Relaxed point defects in Cu2CdGeSeS3 (Pmn21)

Each is one defect in a periodic cell, named by the atoms that it adds and removes. Nearby atoms may have rearranged, and its site needn't be the most stable one. Unless it was free, the lattice is the bulk crystal's, which may come from another functional.

One interstitial Ge atom (Cd8Cu16Ge9S24Se8, charge +2), relaxed in r2SCAN:
65
Lattice="7.7998 6.5887 -6.4008 7.7998 -6.5887 -6.4008 -7.7998 6.5887 -6.4008" pbc="T T T"
S 7.8 5.457 -16.617
Cu 5.924 4.362 -15.937
Cu 9.675 4.36 -15.937
Se 7.804 1.394 -13.674
S 2.098 4.35 -13.688
S 5.679 4.328 -13.685
S 9.922 4.331 -13.686
S 2.156 10.91 -13.69
S 3.922 1.04 -13.463
S 11.683 1.043 -13.463
S 3.91 7.615 -13.435
Ge 3.917 5.441 -12.853
Cu 2.073 2.163 -12.786
Cu 5.736 2.237 -12.774
Cu 9.872 2.242 -12.773
Cd 7.8 5.43 -12.766
Cd 0.001 11.898 -12.763
Cu 2.118 8.813 -12.729
Ge 0.01 3.289 -11.836
Se 3.911 -1.39 -10.523
Se 11.689 -1.387 -10.521
S 6.014 2.315 -10.526
S 9.589 2.314 -10.526
Se 3.865 5.194 -10.499
S -1.791 8.87 -10.481
S 1.795 8.867 -10.48
S -1.795 2.139 -10.409
S 1.802 2.139 -10.409
S -0.004 5.645 -10.303
S 7.801 -0.997 -10.238
S 7.8 5.538 -10.225
Ge 7.802 1.201 -9.738
Cu 5.981 -2.217 -9.559
Cu 9.62 -2.218 -9.558
Cd 4.091 1.01 -9.551
Cd 11.518 1.016 -9.552
Cu -1.772 4.33 -9.593
Cu 1.766 4.334 -9.596
Cd 3.898 7.676 -9.62
Ge 0.001 7.81 -9.628
Ge 0.002 0.978 -9.542
Cu 5.93 4.385 -9.547
Cu 9.669 4.385 -9.549
Se 7.804 1.632 -7.392
Se 7.801 -5.389 -7.334
S 5.701 -2.241 -7.289
S -2.095 4.329 -7.306
S 2.099 4.33 -7.308
S 5.645 4.32 -7.288
Se 0.002 1.346 -7.229
S 3.893 1.026 -7.034
Ge 3.885 -1.148 -6.452
Cd 7.791 -0.738 -6.548
Ge -3.878 5.449 -6.484
Ge 3.881 5.451 -6.483
Cu 5.734 -4.426 -6.381
Cd 0.002 5.494 -6.4
Cu -2.069 2.245 -6.347
Cu 2.072 2.247 -6.348
Cu 5.687 2.222 -6.331
Se 3.935 -1.393 -4.099
S -1.788 2.272 -4.081
S 1.794 2.271 -4.081
Ge 0.003 1.137 -3.346
Cd 3.908 1.088 -3.219

One interstitial Ge atom (Cd8Cu16Ge9S24Se8, charge +1, atomic moments summing to 0.6 μB), loosely relaxed in r2SCAN:
65
Lattice="7.7998 6.5887 -6.4008 7.7998 -6.5887 -6.4008 -7.7998 6.5887 -6.4008" pbc="T T T"
S 7.8 5.482 -16.628
Cu 5.934 4.372 -15.945
Cu 9.665 4.372 -15.946
S 2.153 4.334 -13.71
S 5.699 4.327 -13.69
S 9.903 4.33 -13.692
S 2.144 10.911 -13.683
Se 7.801 1.404 -13.634
S 3.921 1.04 -13.465
S 11.682 1.041 -13.463
S 3.898 7.612 -13.419
Ge 3.935 5.435 -12.857
Cu 2.111 2.188 -12.754
Cu 5.724 2.242 -12.767
Cu 9.879 2.244 -12.769
Cd 7.8 5.429 -12.776
Cd 0.001 11.976 -12.78
Cu 2.102 8.813 -12.72
Ge 0.007 3.248 -11.863
Se 3.914 -1.396 -10.521
Se 11.687 -1.393 -10.519
S 6.008 2.301 -10.514
S 9.595 2.301 -10.515
Se 3.869 5.204 -10.498
S -1.784 8.875 -10.468
S 1.788 8.872 -10.466
S -1.846 2.153 -10.365
S 1.853 2.154 -10.364
S 7.8 5.487 -10.26
S -0.003 5.665 -10.298
S 7.801 -1.01 -10.237
Ge 7.802 1.193 -9.732
Cu 5.983 -2.237 -9.568
Cu 9.619 -2.237 -9.57
Ge 0.003 1.016 -9.573
Cu -1.763 4.343 -9.601
Cu 1.758 4.348 -9.606
Cd 3.912 7.694 -9.626
Ge 0.001 7.803 -9.594
Cd 4.076 1.009 -9.534
Cd 11.531 1.014 -9.535
Cu 5.926 4.381 -9.548
Cu 9.674 4.38 -9.549
Se 7.803 1.57 -7.375
Se 7.804 -5.295 -7.311
S 5.648 -2.26 -7.307
S -2.096 4.334 -7.315
S 2.099 4.335 -7.318
S 5.658 4.322 -7.281
Se 0.001 1.346 -7.249
S 3.905 1.023 -7.018
Ge 3.868 -1.154 -6.456
Cd 7.796 -0.826 -6.549
Ge -3.878 5.448 -6.484
Ge 3.881 5.448 -6.483
Cu 5.7 -4.408 -6.351
Cu -2.073 2.247 -6.378
Cu 2.075 2.249 -6.379
Cd 0.002 5.489 -6.402
Cu 5.703 2.221 -6.321
Se 3.931 -1.384 -4.096
S -1.785 2.265 -4.119
S 1.79 2.265 -4.12
Ge 0.003 1.102 -3.342
Cd 3.894 1.107 -3.227

S in place of one Cu atom (Cd8Cu15Ge8S25Se8, charge +1), loosely relaxed in r2SCAN:
64
Lattice="7.7998 6.5887 -6.4008 7.7998 -6.5887 -6.4008 -7.7998 6.5887 -6.4008" pbc="T T T"
S 7.787 5.543 -16.709
Cu 5.969 4.36 -15.959
Cu 9.592 4.353 -15.969
Se 7.854 1.341 -13.721
S 5.642 4.299 -13.699
S 9.9 4.314 -13.711
S 2.072 4.455 -13.743
S 2.086 10.91 -13.701
S 4.071 0.928 -13.536
S 3.878 7.644 -13.488
S 11.703 1.031 -13.446
Ge 3.891 5.48 -12.884
Cu 5.809 2.184 -12.8
Cu 9.884 2.228 -12.766
Cd 7.771 5.417 -12.812
Cu 2.048 8.818 -12.77
S 2.398 2.397 -11.98
Se 3.849 -1.391 -10.55
S -1.787 2.263 -10.556
Se 11.7 -1.376 -10.507
S 6.07 2.293 -10.528
S 9.603 2.281 -10.504
Se 3.895 5.28 -10.51
S -1.801 8.85 -10.482
S 1.758 8.853 -10.506
S -0.038 5.546 -10.274
S 7.778 5.535 -10.279
S 7.77 -1.034 -10.234
S 1.881 2.289 -10.043
Ge 7.837 1.157 -9.684
Ge -0.015 7.73 -9.688
Cu 9.625 -2.263 -9.574
Cu 5.911 -2.209 -9.57
Ge -0.117 1.083 -9.639
Cd 11.696 1.108 -9.636
Cu -1.863 4.329 -9.586
Cu 5.933 4.373 -9.556
Cu 9.624 4.375 -9.566
Cd 3.881 7.741 -9.595
Cd 4.205 0.96 -9.514
Cu 1.84 4.537 -9.482
Se 7.847 -5.164 -7.422
S 5.646 -2.296 -7.301
Se -0.022 1.319 -7.292
Se 7.79 1.39 -7.322
S -2.116 4.257 -7.325
S 5.67 4.321 -7.293
S 2.089 4.351 -7.245
S 3.904 1.022 -7.021
Ge 3.878 -1.171 -6.472
Ge -3.894 5.379 -6.523
Ge 3.903 5.45 -6.47
Cd 7.77 5.586 -6.49
Cu 5.79 -4.434 -6.427
Cd 7.711 -1.078 -6.425
Cu -2.072 2.171 -6.386
Cu 2.057 2.222 -6.413
Cd -0.062 5.471 -6.38
Cu 5.74 2.233 -6.34
S 1.719 2.258 -4.16
Se 3.883 -1.37 -4.107
S -1.829 2.289 -4.135
Ge -0.082 1.125 -3.32
Cd 3.822 1.126 -3.265

Se in place of one Cu atom (Cd8Cu15Ge8S24Se9, charge +1), loosely relaxed in r2SCAN:
64
Lattice="7.7998 6.5887 -6.4008 7.7998 -6.5887 -6.4008 -7.7998 6.5887 -6.4008" pbc="T T T"
S 7.792 5.537 -16.7
Cu 5.965 4.365 -15.962
Cu 9.607 4.352 -15.966
Se 7.876 1.34 -13.726
S 5.65 4.314 -13.705
S 9.907 4.306 -13.711
S 2.078 4.46 -13.721
S 2.074 10.915 -13.703
S 4.159 0.918 -13.555
S 3.886 7.659 -13.495
S 11.695 1.02 -13.44
Ge 3.925 5.512 -12.869
Cu 5.878 2.224 -12.771
Cu 9.896 2.226 -12.754
Cd 7.788 5.414 -12.816
Cu 2.058 8.824 -12.764
Se 2.535 2.436 -12.216
Se 3.857 -1.385 -10.541
Se 11.692 -1.382 -10.501
S -1.78 2.268 -10.542
S 6.049 2.286 -10.505
S 9.592 2.274 -10.499
Se 3.895 5.293 -10.5
S -1.805 8.852 -10.48
S 1.755 8.854 -10.508
S 7.77 5.523 -10.286
S -0.032 5.553 -10.269
S 7.774 -1.035 -10.23
S 1.851 2.288 -10.059
Cd 11.698 1.106 -9.653
Ge 7.823 1.153 -9.681
Ge -0.017 7.733 -9.688
Cu 9.616 -2.259 -9.568
Cu 5.918 -2.207 -9.56
Ge -0.102 1.082 -9.642
Cu -1.855 4.342 -9.578
Cu 9.617 4.368 -9.563
Cd 3.87 7.75 -9.58
Cd 4.129 0.994 -9.511
Cu 5.926 4.376 -9.55
Cu 1.84 4.523 -9.491
Se 7.778 -5.203 -7.444
S 5.644 -2.303 -7.298
Se -0.026 1.313 -7.288
Se 7.803 1.385 -7.317
S -2.116 4.272 -7.318
S 5.653 4.308 -7.29
S 2.084 4.337 -7.243
S 3.901 1.018 -7.004
Ge 3.877 -1.173 -6.471
Ge -3.902 5.358 -6.509
Ge 3.887 5.441 -6.465
Cd 7.742 5.563 -6.475
Cu 5.769 -4.436 -6.406
Cd 7.668 -1.063 -6.406
Cu -2.066 2.189 -6.38
Cu 2.045 2.211 -6.383
Cd -0.051 5.477 -6.379
Cu 5.747 2.222 -6.341
Se 3.882 -1.388 -4.108
S -1.848 2.298 -4.136
S 1.704 2.251 -4.129
Ge -0.112 1.112 -3.336
Cd 3.821 1.111 -3.308

Cu in place of one S atom (Cd8Cu17Ge8S23Se8, charge +1), relaxed in r2SCAN:
64
Lattice="7.7998 6.5887 -6.4008 7.7998 -6.5887 -6.4008 -7.7998 6.5887 -6.4008" pbc="T T T"
S 7.8 5.526 -16.633
Cu 5.952 4.361 -15.935
Cu 9.648 4.362 -15.935
Se 7.799 1.415 -13.766
S 5.676 4.323 -13.668
S 9.926 4.323 -13.669
S 2.128 10.914 -13.681
S 2.079 4.363 -13.645
S 3.913 1.052 -13.429
S 11.687 1.052 -13.429
S 3.904 7.636 -13.436
Ge 3.895 5.456 -12.866
Cu 2.072 2.238 -12.813
Cd 7.801 5.497 -12.794
Cd 0.002 12.059 -12.796
Cu 5.765 2.225 -12.735
Cu 9.833 2.224 -12.735
Cu 2.062 8.825 -12.736
Cd 0.001 5.501 -12.597
Se 3.895 -1.37 -10.489
Se 11.705 -1.372 -10.489
S -1.759 2.23 -10.544
S 1.759 2.23 -10.544
S 6.014 2.283 -10.465
S 9.585 2.282 -10.465
Se 3.898 5.295 -10.482
S -1.748 8.867 -10.484
S 1.75 8.868 -10.484
S 7.798 -1.008 -10.233
S 7.8 5.556 -10.239
Cu -0.001 5.258 -9.944
Ge 0.002 7.599 -9.752
Ge 0.001 1.107 -9.65
Cd 3.919 1.103 -9.591
Cd 11.68 1.102 -9.591
Ge 7.8 1.16 -9.634
Cd -3.87 7.787 -9.583
Cd 3.871 7.787 -9.582
Cu 5.969 -2.192 -9.52
Cu 9.629 -2.185 -9.519
Cu 5.949 4.387 -9.545
Cu 9.652 4.386 -9.546
Cu -2.151 4.091 -9.435
Cu 2.152 4.091 -9.437
Se 7.801 -5.233 -7.306
Se 0.003 1.391 -7.299
Se 7.801 1.353 -7.263
S 5.675 4.325 -7.279
S 5.723 -2.227 -7.244
S -2.087 4.346 -7.235
S 2.092 4.344 -7.236
S 3.898 1.047 -7.036
Ge 3.906 -1.133 -6.466
Ge -3.913 5.467 -6.456
Ge 3.916 5.467 -6.457
Cu 5.731 -4.353 -6.412
Cd 0.003 5.602 -6.369
Cu -2.059 2.22 -6.329
Cu 2.063 2.22 -6.324
Cu 5.741 2.234 -6.335
Se 3.903 -1.294 -4.081
S -1.779 2.292 -4.065
S 1.78 2.295 -4.062
Ge 0.001 1.15 -3.268

Cu in place of one S atom (Cd8Cu17Ge8S23Se8, charge -1), loosely relaxed in r2SCAN:
64
Lattice="7.7998 6.5887 -6.4008 7.7998 -6.5887 -6.4008 -7.7998 6.5887 -6.4008" pbc="T T T"
S 7.798 5.509 -16.651
Cu 5.921 4.407 -15.932
Cu 9.677 4.412 -15.932
S 2.078 4.362 -13.738
S 5.619 4.36 -13.676
S 9.976 4.362 -13.676
S 2.115 10.903 -13.717
Se 7.798 1.742 -13.591
S 3.917 1.044 -13.5
S 11.68 1.043 -13.498
S 3.869 7.676 -13.437
Cu 2.074 2.253 -12.861
Cd 7.797 5.445 -12.861
Ge 3.832 5.483 -12.904
Cu 1.92 8.817 -12.761
Cu 5.653 2.257 -12.668
Cu 9.943 2.26 -12.667
Cd -0.012 4.891 -12.104
Se 3.942 -1.395 -10.569
Se 11.658 -1.395 -10.566
S -1.833 2.086 -10.582
S 1.831 2.089 -10.582
Se 3.865 5.282 -10.521
S -1.743 8.934 -10.48
S 1.751 8.939 -10.481
S 7.801 -0.982 -10.376
S 6.011 2.282 -10.413
S 9.59 2.284 -10.412
S 7.797 5.548 -10.295
Ge 0 1.094 -9.714
Cu 0.003 5.447 -9.698
Cd 3.834 7.792 -9.664
Cu 6.028 -2.197 -9.598
Cu 9.573 -2.197 -9.596
Cd 3.954 1.036 -9.576
Cd 11.645 1.036 -9.574
Ge 7.801 1.134 -9.583
Cu -2.014 4.103 -9.614
Cu 2.018 4.098 -9.605
Cu 5.942 4.41 -9.578
Cu 9.653 4.414 -9.58
Ge 0.007 7.714 -9.558
Se 7.8 -5.237 -7.358
Se 0.001 1.36 -7.35
S -2.053 4.376 -7.37
S 2.05 4.376 -7.366
S 5.715 -2.23 -7.341
S 5.683 4.312 -7.315
Se 7.8 1.072 -7.221
S 3.931 1.087 -7.038
Cu 5.725 -4.338 -6.459
Ge 3.964 -1.105 -6.505
Ge -3.892 5.455 -6.531
Ge 3.891 5.454 -6.529
Cd -0.003 5.803 -6.547
Cu 5.88 2.226 -6.358
Cu -2.05 2.262 -6.411
Cu 2.05 2.261 -6.406
Cd 7.799 5.469 -6.41
Se 3.931 -1.309 -4.123
S -1.777 2.276 -4.133
S 1.779 2.274 -4.13
Ge 0 1.144 -3.33
Cd 3.972 1.201 -3.266

Cu in place of one S atom (Cd8Cu17Ge8S23Se8, charge -3), loosely relaxed in r2SCAN:
64
Lattice="7.7998 6.5887 -6.4008 7.7998 -6.5887 -6.4008 -7.7998 6.5887 -6.4008" pbc="T T T"
S 7.688 5.351 -16.493
Cu 5.79 4.239 -15.919
Cu 9.74 4.428 -15.944
S 2.2 4.383 -13.773
Se 7.87 1.427 -13.734
S 5.685 4.307 -13.668
S 9.972 4.298 -13.678
S 2.113 10.984 -13.68
S 4.075 1.066 -13.524
S 3.839 7.66 -13.479
S 11.808 1.044 -13.438
Ge 3.938 5.492 -12.884
Cd 7.848 5.386 -12.764
Cu 9.933 2.196 -12.736
Cu 2.424 2.34 -12.743
Cu 2.027 8.892 -12.732
Cu 5.899 2.262 -12.633
Cd 0.009 12.109 -12.613
Cu 0.625 2.706 -11.059
Se 11.638 -1.357 -10.56
S -1.968 8.866 -10.594
Se 3.83 -0.985 -10.464
S 9.578 2.266 -10.473
Se 4.046 5.317 -10.501
S 1.78 8.951 -10.492
S 5.909 2.223 -10.387
S 0.222 4.905 -10.375
S 7.74 -1.013 -10.276
S -1.716 2.098 -10.331
S 7.871 5.511 -10.276
Cd 3.052 1.647 -10.186
Ge -0.074 7.588 -9.834
Ge 7.741 1.165 -9.667
Cu 9.562 -2.224 -9.642
Cu 5.817 -2.12 -9.571
Cd 11.665 1.069 -9.627
Cu 2.17 4.177 -9.6
Cu 6.092 4.338 -9.579
Cu 9.692 4.378 -9.553
Cd 3.838 7.831 -9.608
Ge 0.26 0.929 -9.464
Cu -1.826 4.259 -9.525
S 5.676 -2.279 -7.291
S 3.805 1.026 -7.259
Se 7.773 1.351 -7.283
S 2.15 4.265 -7.314
S -2.117 4.403 -7.278
S 5.751 4.358 -7.302
Se -0.133 1.291 -7.114
Se 8.08 -5.122 -6.832
Ge 3.912 -1.075 -6.507
Cu 5.596 2.206 -6.457
Ge 3.937 5.436 -6.519
Cd 0.047 5.575 -6.455
Cd 7.828 -1.154 -6.425
Cu -2.2 2.312 -6.387
Ge -3.902 5.511 -6.438
Cu 2 2.138 -6.337
Cu 5.85 -4.337 -6.219
Se 3.976 -1.39 -4.125
S 1.69 2.253 -4.065
S -1.938 2.42 -4.143
Cd 3.799 1.117 -3.277
Ge -0.17 1.164 -3.09

Cu in place of one S atom (Cd8Cu17Ge8S23Se8, charge -4, atomic moments summing to 0.8 μB), relaxed in r2SCAN:
64
Lattice="7.7998 6.5887 -6.4008 7.7998 -6.5887 -6.4008 -7.7998 6.5887 -6.4008" pbc="T T T"
S 7.719 5.487 -16.493
Cu 5.869 4.362 -15.892
Cu 9.714 4.472 -15.949
Se 7.846 1.409 -13.792
S 9.966 4.313 -13.678
S 2.219 4.368 -13.745
S 2.113 10.96 -13.691
S 4.14 0.975 -13.637
S 5.709 4.344 -13.64
S 11.739 1.039 -13.464
S 3.836 7.651 -13.397
Se 0.251 1.551 -13.006
Cu 9.875 2.2 -12.75
Cu 2.609 2.312 -12.824
Ge 3.946 5.488 -12.828
Cd 7.865 5.513 -12.803
Cu 5.858 2.253 -12.694
Cd 0.031 5.363 -12.679
Cu 1.982 8.873 -12.728
Cd 0.039 12.149 -12.623
Cu 1.126 2.602 -10.977
S -1.905 8.961 -10.561
Se 11.642 -1.432 -10.543
Se 3.88 -1.062 -10.494
S 9.505 2.281 -10.486
Se 4.068 5.41 -10.459
S 1.711 9.004 -10.488
S -2.23 2.07 -10.351
S 5.956 2.253 -10.436
S 7.75 -1.016 -10.296
S 0.229 4.588 -10.316
S 7.875 5.52 -10.307
Cd 3.344 1.671 -10.119
Ge -0.094 7.543 -9.895
Ge 7.721 1.15 -9.669
Ge -0.168 1.183 -9.747
Cu 9.546 -2.234 -9.605
Cu 5.854 -2.142 -9.571
Cu -1.881 4.195 -9.561
Cu 6.086 4.357 -9.572
Cu 9.694 4.39 -9.562
Cd 3.795 7.919 -9.63
Cd 11.373 0.925 -9.493
Cu 2.319 4.112 -9.505
S 5.687 -2.276 -7.293
Se 7.763 1.275 -7.278
Se -0.09 1.359 -7.308
S -2.1 4.344 -7.294
S 2.168 4.268 -7.272
S 5.773 4.386 -7.293
S 3.85 1.024 -7.233
Ge 3.927 -1.084 -6.508
Ge 3.937 5.442 -6.496
Ge -3.871 5.46 -6.458
Cd 0.039 5.567 -6.49
Cu 5.638 2.233 -6.431
Cu -2.122 2.258 -6.366
Cu 2.037 2.128 -6.348
Cu 5.726 -4.345 -6.229
Se 3.968 -1.333 -4.126
S 1.641 2.256 -4.088
S -1.921 2.395 -4.132
Cd 3.81 1.201 -3.391
Ge -0.17 1.148 -3.009

Cu in place of one Se atom (Cd8Cu17Ge8S24Se7, charge -1), loosely relaxed in r2SCAN:
64
Lattice="7.7998 6.5887 -6.4008 7.7998 -6.5887 -6.4008 -7.7998 6.5887 -6.4008" pbc="T T T"
S 7.798 5.501 -16.712
Cu 5.97 4.378 -15.876
Cu 9.629 4.381 -15.88
Se 7.801 1.372 -13.736
S 2.155 4.341 -13.708
S 2.156 10.925 -13.737
S 5.846 4.527 -13.608
S 9.755 4.528 -13.611
S 4.031 1.016 -13.46
S 11.568 1.02 -13.463
S 3.966 7.645 -13.438
Cu 2.17 2.201 -12.877
Ge 3.945 5.45 -12.872
Cd 7.809 6.57 -12.854
Cu 5.792 2.385 -12.798
Cu 9.811 2.391 -12.797
Cu 2.094 8.836 -12.793
S -1.841 2.217 -10.65
S 1.831 2.207 -10.647
Se 3.901 -1.386 -10.52
Se 11.7 -1.388 -10.52
S 6.012 2.288 -10.492
S 9.588 2.289 -10.491
Se 3.836 5.194 -10.509
S -1.779 8.868 -10.5
S 1.78 8.869 -10.5
S 0.002 5.526 -10.251
S 7.798 5.573 -10.316
S 7.801 -0.996 -10.241
Ge 7.8 1.193 -9.677
Ge 0.001 7.722 -9.705
Cu 5.967 -2.176 -9.564
Cu 9.636 -2.177 -9.561
Ge -0.011 1.14 -9.645
Cd 3.874 1.119 -9.628
Cd 11.723 1.116 -9.628
Cu 5.964 4.427 -9.6
Cu 9.634 4.428 -9.601
Cd -3.863 7.654 -9.612
Cd 3.867 7.656 -9.614
Cu -1.719 4.166 -9.481
Cu 1.712 4.154 -9.475
Cu 0.01 2.339 -7.612
Se 7.8 -5.244 -7.253
S 5.647 -2.246 -7.311
Se 7.8 1.368 -7.292
S 5.641 4.337 -7.337
S -1.99 4.135 -7.225
S 1.98 4.128 -7.219
S 3.837 1.056 -7.037
Cu 5.629 -4.388 -6.48
Ge 3.857 -1.138 -6.474
Ge -3.833 5.394 -6.493
Ge 3.829 5.396 -6.494
Cd 7.8 -1.143 -6.414
Cu 5.707 2.249 -6.393
Cd 7.798 5.425 -6.406
Cd -0.004 5.531 -6.385
Cu -1.94 2.056 -6.19
Cu 1.944 2.053 -6.184
Se 3.96 -1.393 -4.111
S -1.785 2.258 -3.951
S 1.79 2.257 -3.946
Ge 0.002 1.09 -3.183

Cu in place of one Se atom (Cd8Cu17Ge8S24Se7, charge -3), loosely relaxed in r2SCAN:
64
Lattice="7.7998 6.5887 -6.4008 7.7998 -6.5887 -6.4008 -7.7998 6.5887 -6.4008" pbc="T T T"
S 7.799 5.603 -16.606
Cu 5.985 4.412 -15.857
Cu 9.614 4.413 -15.858
Se 7.797 1.388 -13.723
S 2.141 4.343 -13.708
S 2.046 10.934 -13.69
S 5.814 4.476 -13.585
S 9.789 4.466 -13.586
S 3.973 1.061 -13.462
S 11.616 1.055 -13.471
S 3.898 7.623 -13.459
Cu 2.129 2.207 -12.866
Ge 3.936 5.432 -12.864
Cd 7.822 6.506 -12.854
Cu 5.752 2.329 -12.777
Cu 9.841 2.322 -12.773
Cu 2.075 8.841 -12.781
Cd -0.002 12.056 -12.696
S -1.845 2.24 -10.666
S 1.833 2.239 -10.651
Se 3.854 -1.362 -10.514
Se 11.744 -1.366 -10.517
S 6.011 2.286 -10.48
S 9.586 2.289 -10.478
Se 3.869 5.242 -10.48
S -1.777 8.902 -10.483
S 1.776 8.904 -10.487
S 0.002 5.573 -10.304
S 7.798 5.571 -10.302
S 7.8 -0.999 -10.233
Cd 3.853 1.11 -9.652
Cd 11.743 1.11 -9.657
Ge 7.799 1.188 -9.672
Ge 0.001 7.745 -9.703
Cu 5.912 -2.153 -9.578
Cu 9.686 -2.152 -9.577
Cu -1.783 4.277 -9.647
Cu 1.781 4.277 -9.63
Cu 5.973 4.408 -9.553
Cu 9.624 4.413 -9.552
Cd -3.864 7.718 -9.563
Cd 3.865 7.718 -9.573
Ge -0.012 1.275 -9.542
Cu 0.005 2.305 -7.458
S -1.681 3.925 -7.391
S 1.71 3.935 -7.368
Se 7.798 -5.225 -7.264
S 5.661 -2.244 -7.309
Se 7.8 1.355 -7.291
S 5.748 4.341 -7.288
S 3.905 1.033 -7.054
Ge -3.748 5.305 -6.579
Ge 3.753 5.307 -6.578
Cu 5.661 -4.385 -6.479
Ge 3.865 -1.158 -6.464
Cd 7.8 -1.133 -6.446
Cu 5.728 2.25 -6.373
Cd 0 5.529 -6.384
Cu 2.044 1.944 -6.183
Cu -2.049 1.954 -6.184
Se 3.929 -1.344 -4.079
S -1.786 2.277 -3.977
S 1.79 2.276 -3.973
Ge 0.002 1.096 -3.202

Cu in place of one Se atom (Cd8Cu17Ge8S24Se7, charge -2, atomic moments summing to 0.7 μB), loosely relaxed in r2SCAN:
64
Lattice="7.7998 6.5887 -6.4008 7.7998 -6.5887 -6.4008 -7.7998 6.5887 -6.4008" pbc="T T T"
S 7.801 5.583 -16.641
Cd 3.943 7.722 -16.033
Cu 5.982 4.422 -15.885
Cu 9.617 4.42 -15.865
Se 7.763 1.36 -13.722
S 2.13 4.368 -13.727
S 2.105 10.944 -13.696
S 9.794 4.441 -13.59
S 5.833 4.508 -13.611
S 11.547 0.971 -13.49
S 3.915 1.13 -13.434
S 3.934 7.625 -13.445
Ge 3.941 5.43 -12.882
Cu 2.069 2.257 -12.832
Cu 9.803 2.303 -12.761
Cu 5.729 2.362 -12.795
Cu 2.093 8.85 -12.791
Cd 0.012 12.03 -12.736
S -1.863 2.227 -10.706
S 1.811 2.26 -10.602
Se 3.854 -1.357 -10.516
Se 11.702 -1.378 -10.522
S 6.007 2.288 -10.489
S 9.585 2.285 -10.473
Se 3.864 5.216 -10.51
S -1.779 8.893 -10.485
S 1.77 8.904 -10.492
S 7.774 -0.999 -10.262
S 0.023 5.564 -10.277
S 7.801 5.565 -10.294
Ge 7.791 1.184 -9.678
Ge 0 7.745 -9.698
Cu 5.918 -2.167 -9.589
Cu 9.616 -2.158 -9.587
Cd 3.853 1.114 -9.638
Ge -0.047 1.247 -9.582
Cu -1.762 4.246 -9.642
Cu 5.968 4.421 -9.582
Cu 9.63 4.423 -9.554
Cd -3.86 7.697 -9.551
Cd 3.854 7.685 -9.633
Cu 1.776 4.27 -9.525
Cu -0.006 2.293 -7.505
S -1.681 3.909 -7.396
Se 7.761 -5.245 -7.254
S 5.653 -2.269 -7.316
Se 7.808 1.35 -7.294
S 2.031 4.1 -7.255
S 5.675 4.33 -7.309
S 3.896 1.028 -7.042
Ge -3.739 5.397 -6.556
Cu 5.586 -4.427 -6.521
Ge 3.87 -1.164 -6.466
Ge 3.833 5.356 -6.5
Cd 7.781 -1.148 -6.423
Cd 0.128 -0.085 -6.436
Cu 5.736 2.234 -6.369
Cd 0.014 5.484 -6.421
Cu -2.007 1.977 -6.161
Cu 1.996 1.977 -6.191
Se 3.935 -1.356 -4.087
S -1.783 2.259 -3.957
S 1.791 2.268 -3.96
Ge 0.012 1.092 -3.186

Cu in place of one Ge atom (Cd8Cu17Ge7S24Se8, charge -3), loosely relaxed in r2SCAN:
64
Lattice="7.7998 6.5887 -6.4008 7.7998 -6.5887 -6.4008 -7.7998 6.5887 -6.4008" pbc="T T T"
S 7.802 5.457 -16.596
Cu 5.972 4.334 -15.953
Cd 4.052 7.764 -16.035
Cu 9.632 4.336 -15.947
Se 7.803 1.341 -13.711
S 2.118 4.349 -13.707
S 5.689 4.324 -13.68
S 9.912 4.326 -13.679
S 2.115 10.929 -13.688
S 3.907 1.042 -13.461
S 11.695 1.041 -13.46
S 3.92 7.629 -13.449
Ge 3.912 5.455 -12.878
Cd 7.799 5.662 -12.852
Cd 0.002 5.45 -12.759
Cu 2.076 8.813 -12.77
Cu 5.746 2.227 -12.744
Cu 9.859 2.231 -12.744
Cu 2.098 2.263 -12.726
Cd 0.002 12.055 -12.624
Se 3.895 -1.351 -10.496
Se 11.705 -1.353 -10.498
S 6.006 2.248 -10.472
S 9.596 2.247 -10.471
S -1.783 2.305 -10.522
S 1.781 2.301 -10.517
Se 3.91 5.235 -10.509
S -1.806 8.813 -10.498
S 1.804 8.811 -10.499
S 7.799 -1.026 -10.276
S 7.8 5.549 -10.255
S -0.001 5.532 -10.212
Cu -0.005 1.075 -9.823
Ge 7.801 1.15 -9.686
Ge -0.001 7.721 -9.692
Cu 5.957 -2.193 -9.565
Cu 9.642 -2.191 -9.567
Cd 3.75 1.177 -9.635
Cu 1.834 4.327 -9.552
Cu 5.961 4.361 -9.552
Cu 9.639 4.362 -9.553
Cd 3.914 7.684 -9.599
Cu -1.839 4.324 -9.543
Se 0 1.408 -7.392
Se 7.801 -5.237 -7.267
S 5.684 -2.233 -7.305
Se 7.801 1.349 -7.308
S -2.131 4.281 -7.275
S 2.132 4.283 -7.28
S 5.689 4.34 -7.286
S 3.881 1.042 -7.048
Ge 3.889 -1.131 -6.476
Ge -3.891 5.448 -6.465
Ge 3.893 5.447 -6.467
Cu 5.725 2.223 -6.37
Cd 0.001 5.421 -6.448
Cu 5.711 -4.327 -6.334
Cu -1.966 2.173 -6.32
Cu 1.968 2.178 -6.324
Se 3.892 -1.354 -4.107
S -1.782 2.274 -4.047
S 1.78 2.275 -4.049
Ge -0.001 1.132 -3.224
Cd 3.881 1.097 -3.2
